Relaxed point defects in SrMg8Ga4 (I4/mmm)

Each is one defect in a periodic cell, named by the atoms that it adds and removes. Nearby atoms may have rearranged, and its site needn't be the most stable one. Unless it was free, the lattice is the bulk crystal's, which may come from another functional.

One interstitial N atom (Ga16Mg32NSr4), relaxed in r2SCAN with the lattice free:
53
Lattice="0 -9.8113 5.7581 9.8113 0 5.758 0 9.8113 5.758" pbc="T T T"
Mg 2.107 0.014 2.87
Ga 2.441 -2.442 4.297
Ga 2.441 2.469 4.297
Mg 2.755 -4.892 5.749
Mg 4.891 -2.756 5.749
Mg 6.363 0.014 5.733
Mg 4.891 2.784 5.749
Mg 2.755 4.919 5.749
Mg 3.418 0.014 5.765
Ga 2.441 -7.342 7.201
Ga 2.473 -2.474 7.214
Ga 7.341 -2.442 7.201
Ga 2.473 2.501 7.214
Ga 7.341 2.469 7.201
Ga 2.441 7.369 7.201
Mg 4.899 -8.33 8.628
Mg 1.452 -4.884 8.628
Sr 4.891 -4.892 8.628
Mg 8.329 -4.9 8.628
Mg 9.796 -2.108 8.628
Mg 4.882 -1.454 8.628
Mg 2.039 0.014 8.628
Mg 7.674 0.014 8.628
Mg 4.882 1.481 8.628
Mg 9.796 2.136 8.628
Mg 1.452 4.911 8.628
Sr 4.891 4.919 8.628
Mg 8.329 4.928 8.628
Mg 4.899 8.358 8.628
Ga 7.309 -7.31 10.043
Ga 2.473 -2.474 10.042
Ga 2.473 2.501 10.042
Ga 7.309 7.337 10.042
Ga 7.341 -2.442 10.055
Ga 7.341 2.469 10.055
Mg 9.796 -6.364 11.491
Mg 7.026 -4.892 11.507
Mg 9.796 -3.419 11.524
Mg 4.891 -2.756 11.507
Mg 3.418 0.014 11.491
Mg 6.363 0.014 11.524
Mg 4.891 2.784 11.507
Mg 9.796 3.447 11.524
Mg 7.026 4.919 11.507
Mg 9.796 6.392 11.491
Sr 9.796 0.014 11.692
Ga 7.309 -2.474 12.972
Ga 7.309 2.501 12.972
Mg 9.796 -2.04 14.386
Mg 7.743 0.014 14.386
N 9.796 0.014 14.386
Mg 9.796 2.068 14.386
Sr 9.796 0.014 17.08

One interstitial H atom (Ga20HMg40Sr5), relaxed in r2SCAN with the lattice free:
66
Lattice="0 -9.8319 0 -4.916 4.916 14.3592 -19.6638 0 28.7183" pbc="T T T"
Mg -1.46 -4.92 2.879
Ga -2.449 -7.385 4.312
Ga -2.449 -2.455 4.312
Mg -2.778 -4.92 5.738
Mg -3.453 -0.004 5.742
Ga -2.456 -2.462 7.173
Ga -2.456 2.454 7.173
Mg -4.913 -8.376 8.603
Sr -4.913 -4.92 8.613
Mg -4.913 -1.464 8.603
Mg -7.058 -4.92 11.482
Mg -4.913 -2.775 11.482
Mg -6.376 -0.004 11.466
Mg -4.913 2.768 11.482
Ga -7.386 -7.392 12.912
Ga -7.386 -2.447 12.912
Mg -8.363 -4.92 14.352
Mg -4.913 -1.47 14.352
Mg -7.634 -0.004 14.352
Mg -4.913 1.462 14.352
Sr -4.913 4.912 14.352
Ga -7.386 -2.447 15.792
Ga -7.386 2.44 15.792
Mg -9.829 -6.382 17.238
Mg -7.058 -4.92 17.222
Mg -9.829 -3.457 17.238
Sr -9.829 -0.004 17.195
Ga -12.294 -7.371 18.672
Ga -12.294 -2.469 18.672
Mg -11.289 -4.92 20.101
Mg -9.829 -2.139 20.097
Mg -11.965 -0.004 20.097
Mg -9.829 2.132 20.097
Ga -12.287 -2.462 21.532
Ga -12.287 2.454 21.532
Mg -14.745 -7.055 22.966
Mg -12.61 -4.92 22.966
Mg -14.745 -2.784 22.966
Mg -13.285 -0.004 22.962
Ga -12.28 -2.455 24.392
Ga -12.28 2.447 24.392
Mg -14.745 -1.466 25.825
Mg -17.517 -0.004 25.841
Mg -14.745 1.459 25.825
Sr -14.745 -4.92 25.869
Ga -17.189 -7.363 27.271
Ga -17.189 -2.476 27.271
Mg -16.941 -4.92 28.711
Mg -14.745 -2.724 28.711
Mg -16.211 -0.004 28.711
Mg -14.745 2.717 28.711
H -14.745 4.912 28.711
Ga -17.189 -2.476 30.152
Ga -17.189 2.468 30.152
Mg -19.661 -7.691 31.582
Mg -18.199 -4.92 31.597
Mg -19.661 -2.148 31.582
Mg -17.517 -0.004 31.582
Mg -19.661 -3.46 34.46
Sr -19.661 -0.004 34.45
Mg -19.661 3.452 34.46
Mg -21.121 -4.92 37.322
Mg -21.797 -0.004 37.325
Ga -22.126 -2.469 38.751
Ga -22.126 2.461 38.751
Mg -23.115 -0.004 40.185

One interstitial O atom (Ga20Mg40OSr5), relaxed in r2SCAN with the lattice free:
66
Lattice="0 -9.8362 0 -4.9181 4.9181 14.2847 -19.6725 0 28.5694" pbc="T T T"
Mg -1.472 -4.908 2.866
Ga -2.471 -7.367 4.296
Ga -2.471 -2.449 4.296
Mg -2.791 -4.908 5.735
Mg -3.47 0.011 5.725
Ga -2.464 -7.373 7.147
Ga -2.464 -2.442 7.147
Mg -4.93 -8.361 8.594
Mg -4.93 -1.454 8.594
Sr -4.93 -4.908 8.675
Mg -7.002 -4.908 11.438
O -4.93 -4.908 11.438
Mg -4.93 -2.835 11.438
Mg -6.388 0.011 11.438
Mg -4.93 2.856 11.438
Ga -7.391 -7.369 12.847
Ga -7.391 -2.446 12.847
Sr -4.93 -4.908 14.201
Mg -8.383 -4.908 14.282
Mg -4.93 -1.454 14.282
Mg -7.707 0.011 14.289
Mg -4.93 1.475 14.282
Ga -7.396 -2.442 15.729
Ga -7.396 2.463 15.729
Mg -7.069 -4.908 17.141
Mg -9.848 -6.368 17.151
Mg -9.848 -3.447 17.151
Sr -9.848 0.011 17.158
Ga -12.307 -7.367 18.58
Ga -12.307 -2.448 18.58
Mg -11.308 -4.908 20.01
Mg -9.848 -2.128 20.02
Mg -11.987 0.011 20.02
Mg -9.848 2.149 20.02
Ga -12.314 -7.36 21.432
Ga -12.314 -2.455 21.432
Mg -14.766 -7.048 22.871
Mg -12.625 -4.908 22.871
Mg -14.766 -2.767 22.871
Mg -13.301 0.011 22.879
Ga -12.31 -2.451 24.313
Ga -12.31 2.472 24.313
Sr -14.766 -4.908 25.723
Mg -14.766 -1.447 25.723
Mg -17.612 0.011 25.723
Mg -14.766 1.469 25.723
Ga -17.223 -7.364 27.132
Ga -17.223 -2.451 27.132
Mg -16.907 -4.908 28.574
Mg -14.766 -2.767 28.574
Mg -16.231 0.011 28.566
Mg -14.766 2.788 28.574
Ga -17.218 -2.455 30.013
Ga -17.218 2.476 30.013
Mg -19.684 -7.687 31.425
Mg -18.224 -4.908 31.436
Mg -19.684 -2.128 31.425
Mg -17.546 0.011 31.425
Mg -19.684 -3.447 34.294
Sr -19.684 0.011 34.287
Mg -19.684 3.469 34.294
Mg -21.149 -4.908 37.163
Mg -21.825 0.011 37.156
Ga -22.141 -2.446 38.598
Ga -22.141 2.467 38.598
Mg -23.144 0.011 40.007

One interstitial C atom (CGa20Mg40Sr5), relaxed in r2SCAN with the lattice free:
66
Lattice="0 -9.898 0 -4.949 4.949 14.2305 -19.7961 0 28.461" pbc="T T T"
Mg -1.457 -4.961 2.863
Ga -2.482 -7.424 4.269
Ga -2.482 -2.499 4.269
Mg -2.789 -4.961 5.691
Mg -3.478 -0.012 5.7
Mg -4.944 -8.445 8.55
Sr -4.944 -4.961 8.526
Mg -4.944 -1.478 8.55
Mg -7.089 -4.961 11.385
Mg -4.944 -2.816 11.385
Mg -6.406 -0.012 11.387
Mg -4.944 2.791 11.385
Ga -7.37 -7.388 12.841
Ga -7.37 -2.535 12.841
Mg -9.893 -7.794 14.24
Mg -8.416 -4.961 14.24
Mg -9.893 -2.129 14.24
C -9.893 -0.012 14.24
Mg -7.776 -0.012 14.24
Ga -7.37 -2.535 15.64
Ga -7.37 2.51 15.64
Sr -9.893 -0.012 16.933
Mg -9.893 -6.424 17.094
Mg -7.089 -4.961 17.096
Mg -9.893 -3.499 17.094
Ga -12.355 -7.448 18.499
Ga -12.355 -2.475 18.499
Mg -11.358 -4.961 19.931
Mg -9.893 -2.167 19.921
Mg -12.047 -0.012 19.921
Mg -9.893 2.142 19.921
Ga -12.367 -2.487 21.356
Ga -12.367 2.462 21.355
Mg -14.842 -7.116 22.79
Mg -12.687 -4.961 22.79
Mg -14.842 -2.807 22.79
Mg -13.376 -0.012 22.78
Ga -12.38 -2.499 24.212
Ga -12.38 2.474 24.212
Mg -14.842 -1.475 25.617
Mg -17.645 -0.012 25.615
Mg -14.842 1.45 25.617
Sr -14.842 -4.961 25.778
Ga -17.364 -7.484 27.071
Ga -17.364 -2.439 27.071
Mg -19.791 -6.438 28.471
Mg -16.958 -4.961 28.471
Mg -19.791 -3.485 28.471
Sr -19.791 -0.012 28.471
Mg -16.318 -0.012 28.471
Ga -17.364 -2.439 29.87
Ga -17.364 2.414 29.87
Mg -19.791 -7.765 31.326
Mg -18.328 -4.961 31.324
Mg -19.791 -2.158 31.326
Mg -17.645 -0.012 31.326
Mg -19.791 -3.496 34.161
Sr -19.791 -0.012 34.185
Mg -19.791 3.471 34.161
Ga -22.265 -2.487 35.586
Ga -22.265 2.462 35.586
Mg -21.256 -4.961 37.011
Mg -21.945 -0.012 37.02
Ga -22.253 -2.475 38.442
Ga -22.253 2.45 38.442
Mg -23.277 -0.012 39.848

One interstitial S atom (Ga20Mg40SSr5), relaxed in r2SCAN with the lattice free:
66
Lattice="0 -9.9189 0 -4.9595 4.9595 14.3472 -19.8379 0.0001 28.6943" pbc="T T T"
Sr 0 -0.001 0
Mg -1.467 -4.96 2.858
Ga -2.48 -7.44 4.295
Ga -2.48 -2.481 4.295
Mg -2.798 -4.96 5.714
Mg -3.493 -0.001 5.731
Ga -2.497 -7.423 7.164
Ga -2.497 -2.497 7.164
Mg -4.96 -8.453 8.556
Sr -4.96 -4.96 8.589
Mg -4.96 -1.467 8.556
Mg -7.354 -4.96 11.468
S -4.96 -4.96 11.468
Mg -4.96 -2.566 11.468
Mg -6.481 -0.001 11.468
Mg -4.96 2.564 11.468
Ga -7.484 -7.485 12.887
Ga -7.484 -2.436 12.887
Mg -9.919 -7.772 14.35
Mg -9.919 -2.149 14.35
Mg -7.771 -0.001 14.35
Mg -8.453 -4.96 14.381
Ga -7.423 -2.497 15.773
Ga -7.423 2.496 15.773
Mg -9.919 -6.427 17.205
Mg -7.122 -4.96 17.223
Mg -9.919 -3.493 17.205
Sr -9.919 -0.001 17.226
Ga -12.399 -7.44 18.642
Ga -12.399 -2.481 18.642
Mg -11.386 -4.96 20.078
Mg -9.919 -2.163 20.061
Mg -12.081 -0.001 20.061
Mg -9.919 2.161 20.061
Ga -12.382 -2.464 21.511
Ga -12.382 2.462 21.511
Mg -14.879 -7.109 22.934
Mg -12.731 -4.96 22.934
Mg -14.879 -2.812 22.934
Mg -13.412 -0.001 22.903
Ga -12.444 -2.525 24.396
Ga -12.444 2.523 24.396
Sr -14.879 -4.96 25.815
Mg -14.879 -1.522 25.815
Mg -17.444 -0.001 25.815
Mg -14.879 1.52 25.815
Ga -17.314 -7.395 27.234
Ga -17.314 -2.525 27.234
Mg -19.838 -6.427 28.728
Mg -17.027 -4.96 28.697
Mg -19.838 -3.494 28.728
Mg -16.345 -0.001 28.728
Ga -17.375 -2.464 30.12
Ga -17.375 2.462 30.12
Mg -19.838 -7.758 31.57
Mg -18.371 -4.96 31.553
Mg -19.838 -2.163 31.57
Mg -17.677 -0.001 31.57
Mg -19.838 -3.493 34.425
Sr -19.838 -0.001 34.404
Mg -19.838 3.492 34.425
Mg -21.305 -4.96 37.25
Mg -21.987 -0.001 37.281
Ga -22.273 -2.436 38.743
Ga -22.273 2.434 38.743
Mg -23.277 -0.001 40.163

One interstitial Cl atom (ClGa20Mg40Sr5), relaxed in r2SCAN with the lattice free:
66
Lattice="0 -9.8923 0 -4.9462 4.9462 14.4198 -19.7846 0.0001 28.8396" pbc="T T T"
Mg -1.44 -4.976 2.933
Ga -2.445 -7.448 4.341
Ga -2.445 -2.503 4.341
Mg -2.76 -4.976 5.787
Mg -3.451 -0.03 5.761
Mg -4.918 -8.455 8.65
Sr -4.918 -4.976 8.639
Mg -4.918 -1.496 8.65
Mg -7.068 -4.976 11.523
Mg -4.918 -2.826 11.523
Mg -6.386 -0.03 11.478
Mg -4.918 2.766 11.523
Ga -7.379 -7.438 12.974
Ga -7.379 -2.514 12.974
Mg -9.864 -7.455 14.415
Mg -8.328 -4.976 14.415
Mg -9.864 -2.496 14.415
Cl -9.864 -0.03 14.415
Mg -7.397 -0.03 14.415
Ga -7.379 -2.514 15.856
Ga -7.379 2.455 15.856
Mg -7.068 -4.976 17.308
Mg -9.864 -6.444 17.353
Mg -9.864 -3.507 17.353
Sr -9.864 -0.03 17.356
Ga -12.336 -7.45 18.761
Ga -12.336 -2.502 18.761
Mg -11.331 -4.976 20.181
Mg -9.864 -2.187 20.206
Mg -12.021 -0.03 20.206
Mg -9.864 2.128 20.206
Ga -12.337 -2.503 21.625
Ga -12.337 2.443 21.625
Mg -14.81 -7.133 23.044
Mg -12.653 -4.976 23.044
Mg -14.81 -2.819 23.044
Mg -13.343 -0.03 23.07
Ga -12.338 -2.503 24.489
Ga -12.338 2.444 24.489
Sr -14.81 -4.976 25.895
Mg -14.81 -1.498 25.897
Mg -17.606 -0.03 25.943
Mg -14.81 1.439 25.897
Ga -17.295 -7.46 27.394
Ga -17.295 -2.491 27.394
Mg -19.756 -6.512 28.835
Mg -17.277 -4.976 28.835
Mg -19.756 -3.44 28.835
Sr -19.756 -0.03 28.835
Mg -16.346 -0.03 28.835
Ga -17.295 -2.491 30.276
Ga -17.295 2.432 30.276
Mg -19.756 -7.772 31.727
Mg -19.756 -2.18 31.727
Mg -17.606 -0.03 31.727
Mg -18.288 -4.976 31.773
Mg -19.756 -3.509 34.6
Sr -19.756 -0.03 34.611
Mg -19.756 3.45 34.6
Ga -22.229 -2.503 36.045
Ga -22.229 2.443 36.045
Mg -21.223 -4.976 37.489
Mg -21.913 -0.03 37.464
Ga -22.229 -2.502 38.909
Ga -22.229 2.443 38.909
Mg -23.234 -0.03 40.317

One interstitial F atom (FGa20Mg40Sr5), relaxed in r2SCAN with the lattice free:
66
Lattice="0 -9.8204 0 -4.9102 4.9102 14.4086 -19.6408 0 28.8171" pbc="T T T"
Mg -1.457 -4.908 2.885
Ga -2.458 -7.358 4.31
Ga -2.458 -2.459 4.31
Mg -3.444 0.002 5.748
Mg -2.762 -4.908 5.766
Mg -4.908 -8.349 8.646
Sr -4.908 -4.908 8.646
Mg -4.908 -1.467 8.646
Mg -7.053 -4.908 11.526
Mg -4.908 -2.763 11.526
Mg -6.371 0.002 11.544
Mg -4.908 2.766 11.526
Ga -7.357 -7.358 12.982
Ga -7.357 -2.459 12.982
Mg -9.818 -7.678 14.417
Mg -8.358 -4.908 14.407
Mg -9.818 -2.139 14.417
Mg -7.677 0.002 14.417
Ga -7.363 -2.453 15.85
Ga -7.363 2.457 15.85
Mg -9.818 -6.368 17.293
Mg -7.049 -4.908 17.284
Mg -9.818 -3.449 17.293
Sr -9.818 0.002 17.292
Ga -12.267 -7.369 18.719
Ga -12.267 -2.447 18.719
Mg -11.282 -4.908 20.157
Mg -9.818 -2.144 20.175
Mg -11.964 0.002 20.175
Mg -9.818 2.148 20.175
Ga -12.287 -7.349 21.616
Ga -12.287 -2.467 21.616
Mg -14.728 -7.125 23.055
F -14.728 -4.908 23.055
Mg -12.512 -4.908 23.055
Mg -14.728 -2.692 23.055
Mg -13.259 0.002 23.055
Ga -12.287 -2.467 24.493
Ga -12.287 2.471 24.493
Sr -14.728 -4.908 25.945
Mg -17.493 0.002 25.934
Mg -14.728 -1.462 25.952
Mg -14.728 1.466 25.952
Ga -17.189 -7.369 27.39
Ga -17.189 -2.447 27.39
Mg -19.638 -6.368 28.816
Mg -16.869 -4.908 28.825
Mg -19.638 -3.449 28.816
Sr -19.638 0.002 28.817
Mg -16.188 0.002 28.816
Ga -17.183 -2.453 30.259
Ga -17.183 2.457 30.259
Mg -19.638 -7.678 31.692
Mg -18.179 -4.908 31.702
Mg -19.638 -2.139 31.692
Mg -17.497 0.002 31.692
Mg -19.638 -3.445 34.565
Sr -19.638 0.002 34.573
Mg -19.638 3.449 34.565
Ga -22.079 -2.439 36.024
Ga -22.079 2.443 36.024
Mg -21.108 -4.908 37.463
Mg -21.855 0.002 37.463
Ga -22.079 -2.439 38.902
Ga -22.079 2.443 38.902
Mg -23.085 0.002 40.361

One interstitial B atom (BGa20Mg40Sr5), relaxed in r2SCAN with the lattice free:
66
Lattice="0.0342 -9.8383 0.0706 -4.8255 4.8255 14.3442 -19.455 -0.153 28.6884" pbc="T T T"
Mg 0.002 -6.416 0.09
Mg -1.381 -4.947 2.901
Mg -2.021 -0.018 2.998
Ga -2.368 -2.484 4.349
Ga -2.342 -7.379 4.412
Mg -2.704 -4.919 5.78
Mg -3.391 0.009 5.8
Ga -2.406 -2.445 7.192
Mg -4.87 -1.459 8.64
Mg -4.834 -8.36 8.671
Sr -4.884 -4.918 8.661
Mg -4.903 -2.834 11.533
Mg -6.338 -0.076 11.451
Mg -4.877 2.733 11.484
Mg -7.06 -4.974 11.578
Ga -7.369 -2.621 12.942
Ga -7.233 -7.538 12.999
Mg -4.804 1.353 14.344
Mg -9.667 -7.839 14.444
Mg -7.582 -0.155 14.352
Mg -8.145 -5.138 14.833
Ga -7.228 2.275 15.848
Ga -7.224 -2.546 15.912
Sr -9.666 -0.137 17.224
Mg -9.632 -6.502 17.346
Mg -9.625 -3.557 17.344
Ga -12.082 -7.455 18.689
Ga -12.105 -2.541 18.669
Mg -11.109 -4.996 20.126
Mg -11.796 -0.083 20.079
Mg -9.667 2.044 20.105
Mg -9.657 -2.223 20.151
Ga -12.093 -7.433 21.543
Ga -12.114 -2.532 21.56
Mg -14.57 -7.078 22.887
Mg -13.131 -0.052 22.885
Mg -12.427 -4.978 22.998
Mg -14.572 -2.813 23.022
Ga -12.119 2.349 24.317
Ga -12.14 -2.564 24.473
Mg -14.711 1.428 25.396
Mg -17.412 -0.093 25.785
Sr -14.561 -4.968 25.867
Mg -14.516 -1.467 26.024
Ga -17.077 -7.498 27.301
Ga -16.973 -2.574 27.287
B -13.799 0.6 27.287
Mg -15.866 -0.117 28.549
Mg -16.644 -5.108 28.745
Sr -19.367 -0.162 28.706
Mg -14.548 2.513 28.651
Ga -16.939 -2.617 30.129
Ga -16.963 2.259 30.1
Mg -19.343 -7.867 31.646
Mg -17.899 -5.099 31.629
Mg -19.369 -2.315 31.58
Mg -17.211 -0.174 31.551
Mg -19.368 -3.622 34.429
Mg -19.395 3.29 34.447
Sr -19.37 -0.146 34.459
Ga -21.819 -7.521 35.954
Mg -20.866 -5.071 37.298
Mg -21.539 -0.145 37.338
Ga -21.928 -2.633 38.725
Ga -21.842 2.285 38.788
Mg -22.85 -0.21 40.229

One interstitial P atom (Ga20Mg40PSr5), relaxed in r2SCAN with the lattice free:
66
Lattice="0.0134 -9.8737 -0.0663 -4.842 4.842 -14.4249 19.5443 0.1763 28.8499" pbc="T T T"
Mg -4.83 1.329 -14.427
Mg -3.487 -0.08 -11.638
Ga -2.441 -2.487 -10.153
Ga -2.441 2.439 -10.114
Mg -1.443 -4.927 -8.698
Mg -2.159 -0.019 -8.68
Mg 0.013 -3.5 -5.79
Sr 0.026 -0.027 -5.805
Mg 0.012 3.441 -5.819
Mg 0.048 -7.757 -3.019
Mg 1.513 -4.992 -2.967
Mg 0.034 -2.196 -2.92
Mg 2.195 -0.035 -2.92
Ga 2.523 -2.524 -1.55
Ga 2.543 2.438 -1.485
Mg 0.178 -6.44 -0.232
Mg 2.824 -4.953 -0.075
Sr 0.116 -0.118 -0.045
Mg 3.512 -0.013 -0.002
Ga 2.482 -7.414 1.357
Ga 2.452 -2.454 1.43
Mg 4.921 -1.356 2.787
Sr 4.725 -4.726 2.896
Mg 2.123 0.042 2.882
Mg 4.805 1.579 3.047
Ga 7.327 -2.402 4.272
Ga 7.457 2.402 4.468
Mg 4.86 -2.684 5.745
Mg 6.319 0.057 5.712
Mg 4.862 -7.007 5.788
Mg 7.006 -4.863 5.788
Ga 7.287 -7.288 7.247
Ga 7.315 -2.381 7.17
Mg 8.341 -4.857 8.635
Mg 9.796 -2.084 8.59
Mg 7.638 0.063 8.619
Mg 9.796 2.221 8.619
Ga 7.364 -7.366 10.072
Ga 7.349 -2.405 10.061
Mg 12.598 -4.892 11.406
Mg 9.833 -6.356 11.458
Mg 9.775 -3.423 11.467
Sr 9.811 0.048 11.532
Ga 12.123 -2.264 12.71
Ga 12.263 2.474 12.94
Mg 11.281 -5.022 14.193
Mg 9.793 -7.668 14.35
Mg 9.83 -2.12 14.472
Mg 11.979 0.029 14.472
Ga 12.788 -2.929 15.114
Ga 12.255 -7.326 15.782
P 11.486 -1.627 16.567
Mg 12.507 -4.815 17.17
Mg 14.674 -2.648 17.17
Mg 14.659 2.894 17.307
Mg 13.122 0.212 17.472
Sr 14.634 -4.775 20.106
Mg 14.644 -1.302 20.137
Mg 14.61 -8.242 20.152
Ga 17.07 -7.211 21.474
Ga 17.082 -2.298 21.595
Mg 16.785 -4.779 23.015
Mg 16.102 0.163 23.031
Ga 17.128 -7.269 24.426
Ga 17.106 -2.332 24.485
Mg 18.124 -4.758 25.892

One interstitial Ni atom (Ga20Mg40NiSr5), relaxed in r2SCAN with the lattice free:
66
Lattice="0.0338 -9.8645 0.0972 4.7625 4.7626 14.3414 -0.3732 19.4233 28.6829" pbc="T T T"
Mg -0.035 -3.55 5.755
Sr -0.058 -0.075 5.771
Mg -0.038 -2.23 8.604
Mg 1.434 -5.003 8.673
Mg 2.096 -0.087 8.656
Mg -0.069 2.078 8.656
Ga 2.488 -2.568 10.114
Ga 2.381 2.363 10.07
Mg 0.032 6.284 11.26
Sr -0.01 -0.028 11.488
Mg 2.702 4.811 11.471
Mg 3.393 -0.149 11.588
Mg -0.131 3.375 11.588
Ga 2.307 2.289 12.944
Ga 2.302 -2.644 13.004
Mg 4.731 1.215 14.323
Mg 1.232 4.713 14.323
Mg 1.927 -0.235 14.43
Sr 4.654 4.636 14.399
Mg 4.651 -1.739 14.607
Ga 2.257 2.239 15.808
Ga 2.149 7.152 15.799
Mg 4.702 2.523 17.242
Mg 2.541 4.685 17.242
Mg 3.237 -0.27 17.308
Mg 4.708 -3.038 17.382
Ga 2.217 2.199 18.662
Ga 2.216 7.154 18.691
Mg 1.231 4.71 20.096
Mg 4.684 8.156 20.142
Mg 1.897 9.631 20.098
Mg -0.25 11.778 20.098
Ga 2.288 2.271 21.518
Ga 2.229 7.181 21.564
Mg 2.55 4.707 22.945
Mg -0.222 6.179 23.015
Sr -0.24 9.64 23.045
Mg 3.231 9.58 22.991
Ga 2.045 11.925 24.103
Ga 2.212 7.233 24.455
Mg 1.166 14.675 25.602
Mg -0.307 17.345 25.812
Mg 1.908 9.696 26.088
Mg -0.184 11.789 26.088
Ga 2.604 12.484 26.501
Ga 2.137 7.047 27.346
Ni 1.599 11.479 28.254
Mg 4.441 12.186 28.596
Mg 2.305 14.322 28.596
Mg 4.546 6.672 28.771
Mg 3.041 9.396 28.948
Ga 2.034 16.792 30.14
Ga 2.17 12.05 30.412
Mg 4.511 7.982 31.649
Mg 4.553 10.91 31.641
Mg 1.029 14.433 31.641
Sr 4.499 14.379 31.555
Mg 1.742 9.452 31.723
Ga 2.036 16.859 33.032
Ga 2.043 11.924 33.102
Mg 4.517 12.256 34.495
Mg 2.375 14.398 34.495
Mg 3.038 19.327 34.483
Ga 2.063 16.872 35.906
Ga 2.066 11.947 35.993
Mg 4.462 17.874 37.333
